Relaxed surfaces of NiRbO2 (I-42d)

Miller indices refer to the conventional cell with roughly a = 5.6 Å, c = 8.4 Å. A slab's termination, or an adsorbate's site, needn't be the most stable one. Unless it was free, the lattice is the bulk crystal's, which may come from another functional.

A (101) slab (6 Ni, 12 O and 6 Rb atoms), relaxed in r2SCAN with the first 8 atoms held:
24
Lattice="5.5878 0 0 -2.5874 4.9527 0 0 0 29.1453" pbc="T T F"
O -0.613 3.072 12.557
Rb 2.381 1.943 13.133
Ni -0.413 3.635 14.285
O 1.287 4.298 14.395
O 1.081 0.03 14.861
O -0.82 2.189 15.326
Ni 4.968 0.375 15.436
Rb 2.174 2.068 16.588
O 2.378 1.148 8.124
Rb 5.251 0.013 8.299
Ni 2.527 1.678 9.704
O 4.238 2.3 9.938
O 1.518 3.051 10.392
O 2.122 0.274 10.744
Ni -0.219 3.414 10.778
Rb 5.156 0.227 11.943
O 2.038 4.901 17.2
Rb -0.623 3.835 17.614
Ni 4.732 0.532 18.947
O 0.897 1.039 19.22
O 3.7 2.005 19.316
Ni 1.985 2.342 19.767
O 1.648 4.073 20.047
Rb -0.972 4.017 21.041
